Relaxed structures: Hg0.6875Cd0.3125Te/Zn0.125Cd0.875Se0.375Te0.625 on CdTe(001)

Each layer is strained to the substrate's lattice, and an alloy is one quasirandom cell.

A superlattice of the two layers (Cd26Hg18Se7Te41Zn4), relaxed in r2SCAN:
96
Lattice="9.232 0 0 0 9.232 0 0 0 37.6555" pbc="T T T"
Hg 9.231 0.031 0.841
Hg 0.028 4.586 0.805
Cd 4.621 0.031 0.941
Hg 4.599 4.586 0.896
Te 2.287 0.016 2.511
Te 6.952 0.016 2.511
Te 2.287 4.601 2.506
Te 6.954 4.601 2.461
Hg 6.937 2.325 4.143
Hg 2.3 6.925 4.121
Hg 6.937 6.908 4.106
Hg 2.299 2.308 4.159
Te 4.622 6.918 5.743
Te 4.622 2.313 5.771
Te 9.23 2.313 5.788
Te 9.23 6.922 5.759
Hg 0.003 4.627 7.403
Cd 4.618 4.624 7.392
Hg 4.618 9.223 7.391
Hg 9.231 9.224 7.397
Te 2.314 4.626 9.028
Te 6.919 4.624 9.028
Te 2.307 9.223 9.03
Te 6.926 9.228 9.034
Cd 6.935 2.313 10.644
Hg 2.297 2.31 10.657
Cd 2.296 6.92 10.671
Cd 6.933 6.923 10.662
Te 4.626 2.31 12.261
Te 9.224 2.315 12.298
Te 4.618 6.927 12.268
Te 9.226 6.921 12.306
Cd 4.612 0.003 13.881
Hg 9.225 0.004 13.941
Hg 4.631 4.616 13.899
Hg 9.213 4.616 13.958
Te 2.333 0.01 15.528
Te 6.887 0.011 15.539
Te 2.331 4.609 15.532
Te 6.894 4.609 15.587
Hg 2.373 6.923 17.14
Hg 2.384 2.312 17.177
Hg 6.831 2.286 17.222
Hg 6.84 6.948 17.183
Te 0.009 2.292 18.703
Te 0.008 6.943 18.702
Te 4.587 2.297 18.931
Te 4.586 6.939 18.913
Cd 0.091 0.002 20.329
Zn 4.591 4.624 20.285
Cd 9.225 4.618 20.269
Zn 4.526 9.227 20.34
Se 2.427 0.01 21.695
Te 6.821 0.009 21.729
Te 2.397 4.606 21.765
Te 6.811 4.605 21.753
Cd 2.345 7.044 23.224
Cd 2.348 2.185 23.266
Cd 6.897 6.933 23.346
Cd 6.892 2.295 23.386
Te 0.04 2.268 24.916
Te 0.042 6.963 24.862
Te 4.579 6.96 24.926
Te 4.578 2.27 24.988
Cd 0.11 4.639 26.469
Cd 4.508 4.641 26.499
Cd 0.005 9.205 26.586
Cd 4.612 9.202 26.609
Se 2.309 4.659 27.994
Te 6.924 4.653 27.976
Se 2.312 9.188 27.981
Se 6.92 9.18 27.976
Cd 2.367 2.301 29.288
Cd 6.863 2.2 29.396
Cd 2.354 6.934 29.441
Cd 6.875 7.017 29.546
Te 0.034 2.273 30.844
Se 0.033 6.965 30.797
Te 4.576 2.279 31.02
Se 4.576 6.959 30.979
Cd 0.003 4.73 32.228
Zn 4.594 4.755 32.234
Cd 0.128 9.123 32.343
Zn 4.518 9.105 32.326
Te 2.412 4.661 33.718
Te 6.808 4.665 33.691
Se 2.45 9.179 33.717
Te 6.823 9.178 33.683
Cd 2.372 2.209 35.173
Cd 6.882 2.297 35.243
Cd 2.373 7.015 35.288
Cd 6.886 6.929 35.368
Te 0.028 2.291 36.779
Te 4.605 2.284 36.904
Te 0.032 6.941 36.871
Te 4.605 6.949 36.997
